Relaxed structures: Hf3Zn on amorphous SiO2

The learned potential PET-MAD made the oxide and the electrode by melting and quenching. DFT then relaxed the atoms toward forces of 0.1 eV/Å.

A periodic stack of oxide and electrode (Hf44O68Si34Zn15), relaxed in r2SCAN:
161
Lattice="10.5 0 0 0 10.5 0 0 0 24.7291" pbc="T T T"
Si 6.239 5.147 0.279
Si 3.492 6.185 0.284
O 2.692 4.775 0.411
O 4.963 9.85 0.42
O 8.735 2.909 0.497
O 7.533 10.304 0.467
Si 3.677 0.356 0.704
O 0.331 5.707 0.717
O 4.975 5.934 0.824
O 0.727 3.022 1.047
Si 10.38 7.237 0.98
Si 1.314 4.534 1.227
O 2.924 7.323 1.238
O 8.844 7.055 1.444
O 2.528 9.928 1.38
O 7.213 4.88 1.546
Si 9.814 2.405 1.625
O 9.611 0.781 1.694
O 3.964 1.644 1.66
Si 8.11 0.175 1.95
O 0.709 8.094 2.102
Si 2.292 8.5 2.116
Si 7.883 6.107 2.334
O 7.226 1.232 2.78
O 1.484 4.816 2.796
O 6.715 7.09 2.868
O 8.071 9.357 2.879
O 9.606 2.952 3.119
Si 4.05 1.938 3.272
O 3.033 8.56 3.573
O 8.669 5.581 3.654
Si 7.093 8.401 3.722
O 5.426 2.61 3.769
O 2.892 2.92 3.818
O 3.875 0.481 3.926
Si 1.916 4.143 4.188
O 5.678 9.021 4.154
Si 6.841 1.913 4.251
Si 4.118 9.469 4.383
Si 9.632 2.663 4.776
Si 9.06 6.492 4.92
O 0.121 6.86 4.912
O 0.628 3.544 5.038
O 8.089 7.86 4.956
O 2.424 5.393 5.084
O 6.488 0.787 5.481
Si 1.314 6.27 5.973
O 4.006 9.489 6.006
O 8.737 5.901 6.402
O 2.013 7.658 6.46
Zn 10.33 0.342 6.615
Hf 8.025 1.956 6.615
Hf 5.847 10.129 7.111
Hf 10.461 4.179 7.18
Zn 5.148 3.502 7.334
Hf 8.868 8.123 7.342
Hf 2.422 9.318 7.394
Hf 7.387 5.062 7.834
Zn 2.751 3.27 8.068
Zn 1.094 6.509 8.511
Zn 3.912 0.906 8.59
Hf 0.931 1.331 8.932
Zn 6.422 2.123 8.945
Hf 8.363 0.081 9.025
Zn 4.319 8.635 9.181
Hf 4.23 5.507 9.287
Hf 9.057 3.11 9.456
Hf 6.942 7.772 9.451
Hf 9.27 5.979 10.068
Hf 10.465 8.835 10.185
Hf 1.421 4.287 10.329
Zn 5.679 10.469 10.325
Hf 4.156 2.651 10.697
Hf 6.614 4.571 10.802
Hf 2.494 7.391 10.819
Hf 2.686 10.361 11.041
Zn 7.248 1.766 11.479
Hf 9.988 1.06 11.568
Hf 5.24 7.977 11.821
Hf 8.052 9.314 11.962
Hf 3.784 5.123 12.31
Hf 9.485 4.036 12.525
Hf 7.754 6.497 12.675
Hf 1.98 2.291 12.793
Hf 0.228 6.814 12.803
Hf 4.997 0.761 13.084
Hf 0.604 9.69 13.313
Hf 6.866 3.357 13.822
Hf 3.244 8.01 13.92
Hf 8.07 0.566 14.16
Zn 5.581 5.942 14.286
Hf 1.512 4.873 14.545
Hf 6.129 8.818 14.615
Zn 8.921 8.228 14.653
Hf 3.998 3.205 14.756
Hf 10.314 2.401 14.983
Hf 2.713 0.383 15.25
Hf 8.989 5.396 15.221
Hf 1.237 7.985 15.841
Hf 5.759 1.179 16.02
Zn 10.407 10.391 16.162
Zn 6.152 4.23 16.32
Hf 3.595 5.952 16.377
Hf 2.059 2.959 16.936
Hf 4.1 8.803 16.898
Hf 7.84 9.616 16.938
Hf 6.582 6.875 16.953
Zn 0.694 5.49 17.135
Zn 9.44 7.375 17.269
O 6.856 0.795 17.941
O 8.968 1.952 18.958
Si 7.387 1.604 19.235
O 1.32 2.091 19.207
Si 6.782 8.472 19.201
O 6.459 6.807 19.337
O 6.532 2.97 19.431
O 3.908 2.602 19.505
Si 10.262 2.104 19.882
O 0.955 5.739 19.939
O 5.6 9.363 20.089
Si 5.188 3.317 20.242
Si 2.579 2.202 20.331
O 4.955 4.911 20.264
O 7.847 8.77 20.5
O 7.241 0.827 20.669
O 10.147 3.53 20.671
Si 5.983 6.073 20.712
O 10.329 0.863 20.89
Si 0.893 4.491 21.046
O 2.82 7.231 21.02
O 2.155 3.484 21.221
Si 1.289 6.787 21.184
Si 6.784 9.836 21.159
O 2.881 0.925 21.251
O 7.23 5.372 21.476
O 0.45 8.084 21.604
O 5.306 7.163 21.702
O 5.206 2.787 21.777
Si 3.84 7.631 22.208
O 0.996 5.561 22.281
Si 10.304 0.529 22.466
O 8.795 7.16 22.533
O 3.616 9.209 22.522
Si 2.764 0.083 22.645
O 9.279 9.805 22.747
O 7.623 2.604 22.78
Si 8.08 5.774 22.802
Si 9.881 8.285 22.827
O 6.478 9.732 22.758
O 1.196 10.352 22.886
Si 6.058 2.686 23.141
O 10.07 1.942 23.22
O 9.115 4.583 23.211
O 3.493 6.736 23.5
Si 8.926 3.022 23.625
O 3.202 0.888 23.969
O 5.755 1.373 23.973
O 7.05 6.091 23.994
O 5.742 3.876 24.168
Si 6.229 10.369 24.249
O 10.49 8.048 24.307

A periodic stack of oxide and electrode (Hf44O68Si34Zn15), relaxed in r2SCAN:
161
Lattice="10.5 0 0 0 10.5 0 0 0 26.9906" pbc="T T T"
O 5.134 5.432 0.323
Si 3.162 8.481 0.326
O 6.365 3.175 0.637
Si 4.888 3.865 0.578
O 9.063 3.894 0.651
Si 10.496 4.67 0.818
O 6.845 10.119 0.824
Si 5.61 6.826 0.967
O 1.224 3.699 1.21
O 4.295 7.732 1.213
O 2.313 9.398 1.335
Si 7.794 3.222 1.433
O 2.394 1.504 1.827
O 8.206 1.701 1.777
O 3.913 3.67 1.866
O 10.297 5.778 1.981
Si 7.602 0.233 2.108
Si 2.405 3.084 2.118
O 6.507 6.518 2.287
Si 2.187 0.036 2.464
O 8.778 9.706 2.499
O 7.488 4.072 2.78
O 0.715 10.414 3.091
O 6.522 0.366 3.294
Si 7.167 5.529 3.396
Si 10.126 6.333 3.491
O 10.443 7.909 3.498
Si 10 9.46 3.531
O 3.294 10.374 3.627
O 2.069 3.447 3.657
O 8.574 6.113 3.96
O 4.522 7.556 4.231
O 0.718 5.593 4.449
O 6.028 5.352 4.563
Si 1.9 4.546 4.819
Si 6.373 0.384 4.902
Si 4.692 6.13 5.016
O 9.541 9.854 5.014
O 3.346 5.277 5.054
Si 3.504 0.353 5.164
O 4.954 1.104 5.248
O 6.224 9.318 5.416
O 7.662 1.097 5.548
Si 4.864 8.465 5.563
O 2.275 1.224 5.65
O 10.259 1.76 5.899
Si 9.15 0.581 6.003
O 3.661 9.438 5.994
O 1.536 3.746 6.194
O 4.992 7.023 6.461
Si 1.225 2.062 6.612
O 9.087 0.016 7.485
Hf 1.699 3.853 8.508
Hf 5.343 6.654 8.634
Zn 8.166 7.187 8.715
Zn 2.922 1.359 8.778
Zn 5.312 0.537 8.98
Hf 4.589 3.477 9.328
Hf 9.067 10.127 9.378
Zn 10.186 5.568 9.483
Zn 0.846 7.994 9.581
Hf 7.31 4.74 9.753
Zn 6.518 9.057 10.001
Hf 3.741 8.828 10.136
Hf 9.909 2.717 10.342
Hf 2.918 5.952 10.303
Hf 1.315 0.19 10.639
Hf 7.066 1.764 10.9
Hf 8.855 7.721 11.279
Hf 2.316 3.118 11.403
Hf 4.3 0.915 11.742
Hf 5.79 6.754 11.695
Zn 0.524 5.312 11.878
Hf 5.252 3.819 12.173
Hf 9.391 0.361 12.311
Hf 8.305 4.365 12.367
Hf 1.379 8.073 12.365
Hf 6.693 9.543 12.819
Zn 4.015 8.756 13.008
Hf 3.171 5.754 13.373
Hf 0.139 2.924 13.502
Hf 1.905 0.399 13.563
Hf 7.127 1.917 13.965
Hf 8.049 7.014 13.957
Hf 3.427 2.817 14.346
Hf 0.419 5.975 14.648
Hf 10.134 9.1 14.611
Hf 5.792 4.518 15.049
Hf 5.452 7.632 15.234
Hf 4.731 0.228 15.287
Hf 2.351 8.39 15.274
Hf 8.795 4.167 15.471
Zn 9.715 1.355 15.582
Hf 7.567 9.825 15.727
Hf 1.265 3.536 16.309
Hf 3.435 5.806 16.538
Hf 2.08 0.582 16.595
Hf 8.89 7.117 16.66
Hf 7.391 2.497 17.272
Hf 4.338 2.967 17.311
Zn 10.082 9.882 17.275
Hf 3.975 8.619 17.634
Hf 6.27 5.526 17.719
Hf 1.044 7.598 17.911
Zn 6.71 8.458 18.007
Zn 5.544 0.464 18.056
Hf 9.805 4.821 18.343
Hf 10.365 1.957 18.416
Zn 8.051 0.183 18.574
Zn 2.277 4.68 18.651
Zn 6.363 3.175 19.62
O 0.172 7.946 19.894
O 0.707 1.74 20.335
O 10.133 5.382 20.505
Si 0.074 3.605 20.645
Si 9.937 6.86 21.03
Si 0.613 8.923 21.184
O 1.876 9.936 21.156
O 8.386 7.077 21.408
Si 1.601 1.045 21.489
O 9.798 9.838 21.457
O 9.309 3.195 21.602
O 2.913 1.974 21.765
O 6.666 3.089 21.933
O 1.181 3.874 21.865
O 3.322 7.401 22.192
O 0.411 7.59 22.164
O 6.088 8.027 22.341
O 3.474 4.767 22.444
Si 8.177 2.628 22.513
Si 2.562 3.406 22.526
Si 7.361 7.076 22.669
Si 9.749 0.217 22.828
O 0.647 1.055 22.832
O 8.388 1.07 22.818
O 6.731 5.607 22.924
Si 4.618 8.009 23.02
Si 6.53 4.069 23.304
Si 3.221 6.139 23.283
O 4.279 9.462 23.61
O 7.932 3.467 23.909
O 8.175 7.588 23.965
O 2.715 2.997 24.101
O 4.503 6.772 24.128
O 9.763 9.752 24.085
O 5.266 3.677 24.186
O 1.978 5.993 24.308
Si 9.268 8.422 24.829
O 4.523 1.196 24.874
Si 4.119 2.747 24.87
Si 4.698 10.112 25.032
O 0.055 7.549 25.143
O 6.246 9.736 25.318
Si 1.209 6.562 25.635
O 8.6 8.938 26.201
O 3.8 9.48 26.212
O 3.998 3.241 26.384
O 0.464 5.369 26.43
O 2.235 7.366 26.595
Si 7.047 9.109 26.579
O 6.522 7.62 26.901

A periodic stack of oxide and electrode (Hf44O68Si34Zn15), relaxed in r2SCAN:
161
Lattice="10.5 0 0 0 10.5 0 0 0 27.5266" pbc="T T T"
O 5.183 1.95 0.236
Si 9.687 8.09 0.87
O 8.225 8.777 1.048
O 3.11 0.808 1.19
Si 6.712 9.314 1.224
O 9.93 6.664 1.64
O 0.187 9.13 1.564
Si 5.677 1.752 1.754
O 6.445 0.325 1.897
O 6.004 8.16 2.117
O 0.973 0.955 2.312
O 6.329 3.139 2.383
Si 2.554 1.314 2.702
O 1.916 6.428 2.714
Si 0.095 10.207 2.729
O 4.327 2.101 2.807
O 4.052 4.791 2.936
Si 0.318 6.171 2.912
O 9.072 0.165 3.155
O 0.177 4.595 3.227
Si 5.015 3.563 3.317
O 2 2.681 3.567
Si 5.69 7.722 3.616
Si 3.156 5.974 3.66
O 3.072 0.19 3.804
O 4.166 7.232 3.781
Si 0.587 3.31 4.124
O 0.716 9.55 4.072
O 9.686 2.477 4.156
O 10.253 6.976 4.204
O 6.651 6.579 4.301
Si 8.883 1.113 4.469
O 5.946 9.053 4.526
O 7.31 1.241 4.872
O 5.387 3.689 4.857
O 2.575 5.534 5.107
Si 3.341 0.135 5.387
Si 0.506 9.981 5.604
O 9.7 0.433 5.713
O 4.599 1.171 5.651
O 0.86 3.668 5.723
Si 10.083 7.189 5.782
Si 7.026 6.546 5.9
O 3.893 9.238 6.045
O 1.857 0.277 6.117
Si 6.19 1.204 6.062
O 8.512 7.094 6.137
Si 5.482 8.977 6.079
O 0.192 8.584 6.341
Si 5.668 3.921 6.447
Si 1.734 4.995 6.467
O 6.832 5.069 6.518
O 0.384 6.059 6.614
O 5.987 7.57 6.669
O 6.325 10.215 6.823
O 6.426 2.54 6.941
O 4.411 4.184 7.339
Hf 0.435 2.841 7.962
Zn 9.002 1.065 8.633
Hf 2.934 4.167 8.755
Hf 0.318 5.755 8.886
Hf 8.241 3.672 9.006
Hf 7.001 9.7 8.953
Zn 9.627 8.909 9.074
Hf 1.552 0.057 9.408
Hf 3.019 7.308 9.559
Zn 5.725 7.642 10.116
Hf 4.359 10.248 10.46
Hf 8.144 6.458 10.558
Hf 6.678 1.486 10.835
Hf 10.401 3.538 10.859
Hf 5.091 5.057 11.045
Hf 9.664 0.532 11.143
Hf 0.521 7.935 11.159
Hf 2.707 2.277 11.326
Hf 2.172 5.284 11.653
Hf 7.293 9.247 11.916
Hf 7.606 3.86 12.179
Hf 4.053 7.636 12.35
Hf 2.015 10.154 12.387
Zn 5.047 2.761 12.729
Hf 9.665 6.121 13.01
Hf 6.717 6.537 13.445
Hf 4.896 0.002 13.458
Hf 0.424 2.182 13.454
Hf 7.898 1.079 13.617
Hf 9.79 9.194 13.8
Hf 1.668 7.487 14.098
Hf 4.16 5.139 14.177
Zn 1.245 4.712 14.391
Hf 3.047 2.352 14.891
Hf 8.889 3.97 14.973
Hf 7.086 9.183 15.226
Hf 6.126 2.893 15.298
Hf 4.4 7.924 15.381
Hf 1.859 10.29 15.399
Hf 9.933 6.595 16.039
Hf 9.685 1.252 16.054
Hf 6.738 5.771 16.424
Hf 4.628 0.439 16.528
Zn 2.283 6.065 16.566
Hf 0.762 3.671 16.843
Zn 10.199 9.248 16.962
Hf 3.983 3.846 17.209
Zn 8.148 7.953 17.624
Hf 8.074 3.09 17.661
Hf 2.447 8.635 17.799
Zn 5.696 8.561 17.752
Zn 4.421 6.463 17.866
Hf 7.557 0.149 18.25
Hf 1.664 1.053 18.188
Zn 8.795 5.598 18.346
Zn 0.462 6.913 18.548
Zn 5.601 2.196 18.633
Zn 6.085 4.702 18.885
Zn 4.396 10.438 19.094
Si 1.004 9.273 20.031
O 8.09 10.467 20.121
O 1.03 0.577 20.37
O 7.571 7.971 20.844
O 10.098 8.964 20.917
O 2.255 8.941 21.08
Si 8.522 9.307 21.137
O 4.931 8.487 21.364
O 5.804 5.958 21.455
O 3.26 6.531 21.467
O 1.565 2.723 21.75
Si 6.249 7.532 21.656
Si 3.381 8.116 21.808
Si 1.079 1.181 21.884
O 3.82 4.071 22.039
Si 4.375 5.575 22.163
Si 2.41 3.676 22.747
O 8.131 9.694 22.695
O 10.237 0.982 22.845
O 1.986 0.365 23.023
O 1.549 4.996 23.201
O 6.57 7.696 23.24
O 3.222 8.25 23.427
O 4.49 5.98 23.748
Si 7.364 8.934 23.904
Si 0.688 0.327 24.055
O 2.751 2.892 24.122
Si 3.711 7.174 24.543
Si 1.234 5.556 24.708
O 0.002 6.625 24.67
O 0.321 9.374 24.674
O 6.275 9.822 24.748
O 8.449 8.327 24.935
O 0.843 1.438 25.247
O 2.478 6.43 25.292
Si 10.005 8.071 25.253
Si 1.816 2.741 25.435
O 1.04 4.184 25.611
O 4.548 8.013 25.643
Si 5.215 9.462 25.938
O 4.076 0.109 26.223
O 2.79 2.426 26.684
O 10.116 7.955 26.86
Si 3.746 1.286 27.305
O 6.043 9.343 27.311
